Relaxed crystal structures

CeMgCo4 (F-43m), relaxed in PBE:
{"group": "F-43m", "cell": {"a": 7.033}, "sites": [["Ce", "4a", 0, 0, 0], ["Mg", "4c", 0.25, 0.25, 0.25], ["Co", "16e", 0.6244, 0.6244, 0.6244]]}
